Relaxed structures: LaMnF5

In LaMnF5, one Mn atom in 4 was replaced by Cr, Fe or Au. All runs used one cell of 28 atoms, in which the atoms and the lattice relaxed.

Cr substituting for Mn in LaMnF5 (C2/c), 1 in 4, spin-polarized, not the ground state, relaxed in HSE06:
{"group": "P-1", "cell": {"a": 7.085, "b": 8.174, "c": 9.445, "alpha": 99.9, "beta": 90.01, "gamma": 115.41}, "sites": [["Cr", "1a", 0, 0, 0], ["F", "2i", 0.0198, 0.2408, 0.1224], ["F", "2i", 0.0389, 0.4645, 0.7289], ["F", "2i", 0.0889, 0.1209, 0.8319], ["F", "2i", 0.1732, 0.9701, 0.4714], ["F", "2i", 0.2062, 0.3755, 0.4276], ["F", "2i", 0.2892, 0.6115, 0.0703], ["F", "2i", 0.3373, 0.0296, 0.0323], ["F", "2i", 0.4049, 0.8728, 0.6721], ["F", "2i", 0.4546, 0.5346, 0.7707], ["F", "2i", 0.4818, 0.7502, 0.3723], ["La", "2i", 0.1769, 0.249, 0.628], ["La", "2i", 0.3197, 0.7516, 0.8764], ["Mn", "1f", 0.5, 0, 0.5], ["Mn", "2i", 0.2509, 0.4961, 0.2498]]}

Cr substituting for Mn in LaMnF5 (C2/c), 1 in 4, spin-polarized, not the ground state, relaxed in PBEsol:
{"group": "P-1", "cell": {"a": 7.048, "b": 8.096, "c": 9.36, "alpha": 80.05, "beta": 89.91, "gamma": 64.61}, "sites": [["Cr", "1a", 0, 0, 0], ["F", "2i", 0.0217, 0.7615, 0.1218], ["F", "2i", 0.0381, 0.5343, 0.7275], ["F", "2i", 0.0883, 0.8791, 0.8324], ["F", "2i", 0.1735, 0.0303, 0.4713], ["F", "2i", 0.2072, 0.6251, 0.4257], ["F", "2i", 0.2852, 0.391, 0.0708], ["F", "2i", 0.339, 0.9685, 0.0336], ["F", "2i", 0.4048, 0.1273, 0.671], ["F", "2i", 0.4537, 0.4657, 0.7718], ["F", "2i", 0.482, 0.2501, 0.3719], ["La", "2i", 0.1764, 0.7509, 0.6281], ["La", "2i", 0.3181, 0.2481, 0.8767], ["Mn", "1f", 0.5, 0, 0.5], ["Mn", "2i", 0.2518, 0.5044, 0.2495]]}

Cr substituting for Mn in LaMnF5 (C2/c), 1 in 4, spin-polarized, not the ground state, relaxed in r2SCAN:
{"group": "P-1", "cell": {"a": 7.045, "b": 8.141, "c": 9.425, "alpha": 99.81, "beta": 90.16, "gamma": 115.29}, "sites": [["Cr", "1a", 0, 0, 0], ["F", "2i", 0.0227, 0.2398, 0.1227], ["F", "2i", 0.0361, 0.4631, 0.7299], ["F", "2i", 0.1004, 0.1231, 0.835], ["F", "2i", 0.1759, 0.9732, 0.4666], ["F", "2i", 0.2051, 0.3762, 0.4272], ["F", "2i", 0.29, 0.6078, 0.069], ["F", "2i", 0.3345, 0.0241, 0.0412], ["F", "2i", 0.3942, 0.8693, 0.6684], ["F", "2i", 0.4566, 0.5361, 0.7694], ["F", "2i", 0.4791, 0.7506, 0.3712], ["La", "2i", 0.1772, 0.2488, 0.6283], ["La", "2i", 0.319, 0.7517, 0.8761], ["Mn", "1f", 0.5, 0, 0.5], ["Mn", "2i", 0.2509, 0.4958, 0.2496]]}

Fe substituting for Mn in LaMnF5 (C2/c), 1 in 4, spin-polarized, not the ground state, relaxed in HSE06:
{"group": "P-1", "cell": {"a": 6.975, "b": 8.202, "c": 9.485, "alpha": 80.48, "beta": 89.94, "gamma": 64.84}, "sites": [["F", "2i", 0.0214, 0.7518, 0.1256], ["F", "2i", 0.0428, 0.5338, 0.7279], ["F", "2i", 0.0759, 0.8821, 0.8299], ["F", "2i", 0.1731, 0.0318, 0.4759], ["F", "2i", 0.2079, 0.6232, 0.4293], ["F", "2i", 0.2924, 0.3804, 0.0737], ["F", "2i", 0.326, 0.9678, 0.0231], ["F", "2i", 0.418, 0.1206, 0.677], ["F", "2i", 0.4545, 0.4678, 0.7727], ["F", "2i", 0.4785, 0.2506, 0.3747], ["Fe", "1a", 0, 0, 0], ["La", "2i", 0.1764, 0.7512, 0.628], ["La", "2i", 0.3221, 0.2489, 0.8765], ["Mn", "1f", 0.5, 0, 0.5], ["Mn", "2i", 0.2496, 0.5032, 0.2506]]}

Fe substituting for Mn in LaMnF5 (C2/c), 1 in 4, spin-polarized, not the ground state, relaxed in PBEsol:
{"group": "P-1", "cell": {"a": 6.919, "b": 8.137, "c": 9.41, "alpha": 80.53, "beta": 89.92, "gamma": 64.86}, "sites": [["F", "2i", 0.0223, 0.752, 0.1258], ["F", "2i", 0.0427, 0.5334, 0.7274], ["F", "2i", 0.0751, 0.8822, 0.831], ["F", "2i", 0.1735, 0.0314, 0.4754], ["F", "2i", 0.2083, 0.6231, 0.4287], ["F", "2i", 0.2917, 0.3809, 0.0744], ["F", "2i", 0.3256, 0.9677, 0.0233], ["F", "2i", 0.4177, 0.12, 0.6765], ["F", "2i", 0.4545, 0.4681, 0.773], ["F", "2i", 0.4777, 0.2508, 0.3748], ["Fe", "1a", 0, 0, 0], ["La", "2i", 0.1765, 0.7511, 0.628], ["La", "2i", 0.3219, 0.2487, 0.8767], ["Mn", "1f", 0.5, 0, 0.5], ["Mn", "2i", 0.2495, 0.5037, 0.2505]]}

Fe substituting for Mn in LaMnF5 (C2/c), 1 in 4, spin-polarized, not the ground state, relaxed in r2SCAN:
{"group": "P-1", "cell": {"a": 6.94, "b": 8.179, "c": 9.473, "alpha": 80.51, "beta": 89.96, "gamma": 64.91}, "sites": [["F", "2i", 0.0241, 0.7521, 0.1261], ["F", "2i", 0.0418, 0.5334, 0.7271], ["F", "2i", 0.0758, 0.8815, 0.8316], ["F", "2i", 0.1747, 0.031, 0.4747], ["F", "2i", 0.2084, 0.6236, 0.4288], ["F", "2i", 0.2913, 0.3811, 0.0747], ["F", "2i", 0.3245, 0.968, 0.0236], ["F", "2i", 0.4162, 0.1195, 0.6767], ["F", "2i", 0.4558, 0.468, 0.7731], ["F", "2i", 0.4749, 0.251, 0.3752], ["Fe", "1a", 0, 0, 0], ["La", "2i", 0.1771, 0.7514, 0.6284], ["La", "2i", 0.3215, 0.249, 0.8768], ["Mn", "1f", 0.5, 0, 0.5], ["Mn", "2i", 0.2492, 0.5036, 0.2509]]}

Fe substituting for Mn in LaMnF5 (C2/c), 1 in 4, spin-polarized, not the ground state, relaxed in r2SCAN+rVV10:
{"group": "P-1", "cell": {"a": 6.91, "b": 8.148, "c": 9.449, "alpha": 80.46, "beta": 89.97, "gamma": 64.94}, "sites": [["F", "2i", 0.025, 0.7524, 0.1263], ["F", "2i", 0.0417, 0.5333, 0.7264], ["F", "2i", 0.0771, 0.8806, 0.8321], ["F", "2i", 0.1751, 0.0306, 0.4734], ["F", "2i", 0.2087, 0.6241, 0.4287], ["F", "2i", 0.2908, 0.381, 0.075], ["F", "2i", 0.3242, 0.9681, 0.0247], ["F", "2i", 0.414, 0.1194, 0.6766], ["F", "2i", 0.4562, 0.4678, 0.7737], ["F", "2i", 0.4737, 0.2513, 0.3754], ["Fe", "1a", 0, 0, 0], ["La", "2i", 0.1776, 0.7515, 0.6285], ["La", "2i", 0.321, 0.249, 0.8768], ["Mn", "1f", 0.5, 0, 0.5], ["Mn", "2i", 0.249, 0.5038, 0.2511]]}
